Relaxed surfaces of AuMg4In2 (I4/mmm)

Miller indices refer to the conventional cell with roughly a = 3.2 Å, c = 28.5 Å. A slab's termination, or an adsorbate's site, needn't be the most stable one. Unless it was free, the lattice is the bulk crystal's, which may come from another functional.

A (001) slab (1 Au, 2 In and 4 Mg atoms), relaxed in r2SCAN+rVV10 with the first 3 atoms held:
7
Lattice="3.1625 0 0 0 3.1625 0 0 0 26.837" pbc="T T F"
Au 0 0 11.153
Mg 1.581 1.581 12.841
In 0 0 15.135
In 0 0 7.242
Mg 1.581 1.581 9.486
Mg 1.581 1.581 17.38
Mg 0 0 19.624

A (107) slab (5 Au, 10 In and 20 Mg atoms), relaxed in r2SCAN+rVV10:
35
Lattice="3.1625 0 0 -1.5813 18.4355 0 0 0 24.9585" pbc="T T F"
Mg 0 13.343 7.11
In 1.583 16.077 7.243
Mg 1.586 0.373 7.377
Mg 0.004 3.256 7.472
In 1.584 5.995 7.466
Mg 0 8.789 7.549
Au 1.58 11.119 7.454
Mg 0 11.37 9.692
In 1.579 14.139 9.816
Au 1.581 9.056 9.872
Mg 0.002 16.855 9.914
Mg 0.005 1.269 10.019
In 1.586 4.045 10.099
Mg 0.001 6.758 10.177
Mg -0.001 9.334 12.184
In 1.578 12.093 12.341
Mg -0.003 14.856 12.421
Au 1.581 7.043 12.479
Mg 1.584 17.666 12.537
In 1.584 1.993 12.617
Mg 0.001 4.752 12.775
Mg -0.001 7.328 14.781
In 1.577 10.041 14.859
Mg -0.005 12.816 14.939
Mg 1.579 15.666 15.044
Au 1.581 5.03 15.086
In 0.002 18.382 15.142
Mg 0 2.716 15.266
Mg 0 5.296 17.409
Au 1.582 2.967 17.505
In 1.579 8.09 17.492
Mg -0.004 10.829 17.486
Mg 1.577 13.713 17.581
In -0.002 16.445 17.716
Mg 0 0.743 17.848

A (1 0 15) slab (7 Au, 14 In and 28 Mg atoms), relaxed in r2SCAN+rVV10 with the first 17 atoms held:
49
Lattice="3.1625 0 0 -1.5813 27.9273 0 0 0 25.5544" pbc="T T F"
Au 1.581 3.754 11.108
In 0 24.207 11.064
In 1.581 11.228 11.151
Mg 0 5.988 11.706
Mg 1.581 18.992 11.661
Mg 0 13.757 12.224
Mg 1.581 26.761 12.178
In 0 21.521 12.734
Au 1.581 1.068 12.777
In 1.581 8.542 12.821
Mg 1.581 16.306 13.33
Mg 0 3.302 13.376
Mg 1.581 24.075 13.848
Mg 0 11.071 13.893
In 0 18.835 14.403
Au 0 26.309 14.447
In 1.581 5.856 14.49
Mg 0 7.436 7.307
Mg 0 22.192 7.431
In 1.581 1.901 7.865
In 1.581 16.765 7.904
Au 1.581 9.558 8.022
Mg 0 11.721 8.35
Mg 1.581 24.689 8.391
Mg 0 4.37 8.824
Mg 0 19.261 8.835
In 0 27.119 9.311
Au 1.581 6.553 9.369
In 1.581 14.099 9.423
Mg 0 8.761 10.13
Mg 1.581 21.716 10.051
Mg 0 1.543 10.559
Mg 0 16.473 10.613
Mg 1.581 13.59 14.942
Mg 0 0.593 14.995
Mg 1.581 21.302 15.424
Mg 0 8.348 15.504
In 0 15.964 16.131
In 1.581 2.944 16.244
Au 0 23.51 16.185
Mg 1.581 10.802 16.72
Mg 1.581 25.693 16.73
Mg 0 5.374 17.163
Mg 1.581 18.342 17.204
Au 0 20.505 17.533
In 1.581 0.235 17.69
In 0 13.298 17.651
Mg 1.581 7.871 18.123
Mg 1.581 22.627 18.247

A (109) slab (5 Au, 10 In and 20 Mg atoms), relaxed in r2SCAN+rVV10 with the first 13 atoms held:
35
Lattice="3.1625 0 0 -1.5813 20.491 0 0 0 25.2947" pbc="T T F"
Mg 0 8.499 10.849
Mg 1.581 11.242 11.299
In 0 13.956 11.721
Mg 0 0.839 12.246
Mg 1.581 16.705 12.177
Au 0 19.018 12.211
In 1.581 3.589 12.702
Mg 0 6.303 13.124
Mg 1.581 9.046 13.574
In 0 11.76 13.996
Mg 1.581 14.509 14.452
Au 0 16.821 14.487
Mg 1.581 19.134 14.521
In -0.001 18.912 7.273
Mg 0 1.113 7.544
Mg 0 5.573 7.619
Au 1.581 3.373 7.845
In 1.582 8.195 8.106
Mg -0.001 10.827 8.57
Mg 1.581 13.627 9.018
In 0.001 16.318 9.299
Au 1.582 0.773 9.844
Mg 1.582 18.957 9.944
Mg 0 3.114 10.062
In 1.581 5.848 10.412
In 1.581 1.33 14.967
Mg 0 4.037 15.33
Mg 1.582 6.756 15.931
In 0.001 9.382 16.318
Au 0 14.236 16.664
Mg 1.581 12.01 16.779
Mg 1.582 16.525 16.846
In 0.002 19.106 17.299
Mg -0.001 1.201 17.621
Mg 1.581 3.873 17.969

A (219) slab (9 Au, 18 In and 36 Mg atoms), relaxed in r2SCAN+rVV10:
63
Lattice="7.0716 0 0 -2.1215 16.0579 0 0 0 25.7697" pbc="T T F"
Mg 4.898 7.974 7.322
In 2.791 5.812 7.389
Mg 0.743 3.361 7.694
Mg 1.469 15.81 7.775
Au 5.585 1.669 7.876
In -0.637 13.537 7.907
Mg 4.408 11.108 8.151
Mg 2.145 8.731 8.406
In 0.034 6.383 8.598
Mg 0.693 0.369 8.815
Mg 4.919 4.107 8.833
Au 2.857 2.139 8.936
In 3.603 14.029 9.117
Mg 1.451 11.736 9.313
Mg -0.673 9.277 9.735
In 4.207 6.929 10.085
Mg 2.131 4.569 10.247
Au -0.019 2.764 10.335
Mg 4.97 0.851 10.372
In 0.721 14.571 10.576
Mg -1.355 12.268 10.768
Mg 3.562 9.878 11.019
In 1.393 7.53 11.286
Au 4.285 3.308 11.531
Mg 2.115 1.498 11.561
Mg 6.367 5.189 11.568
In 4.937 15.156 11.809
Mg 2.836 12.853 12.059
Mg 0.725 10.462 12.34
In 5.659 8.153 12.602
Mg 3.531 5.749 12.826
Mg 6.369 2.099 12.943
Au 1.414 3.924 12.885
In 2.12 15.752 13.167
Mg -0.017 13.443 13.429
Mg 4.943 11.053 13.711
In 2.842 8.75 13.961
Mg 3.534 2.658 14.202
Au 5.615 4.54 14.239
Mg 0.713 6.349 14.208
In 1.435 0.318 14.484
Mg 4.217 14.028 14.751
Mg 2.063 11.638 15.001
In -0.014 9.335 15.193
Au 2.848 5.084 15.435
Mg 4.931 6.996 15.397
Mg 0.697 3.278 15.522
In 5.693 0.918 15.685
Mg 1.38 14.629 16.034
Mg -0.744 12.169 16.457
In 4.176 9.877 16.653
Au -0.028 5.709 16.834
Mg 4.982 3.74 16.937
Mg 2.136 7.479 16.955
In 2.795 1.464 17.171
Mg -1.438 15.175 17.364
Mg 3.371 12.798 17.619
Au 4.316 6.178 17.894
In 1.345 10.369 17.863
Mg -0.762 8.096 17.995
Mg 2.086 4.487 18.075
In 0.038 2.036 18.381
Mg 2.881 15.932 18.447
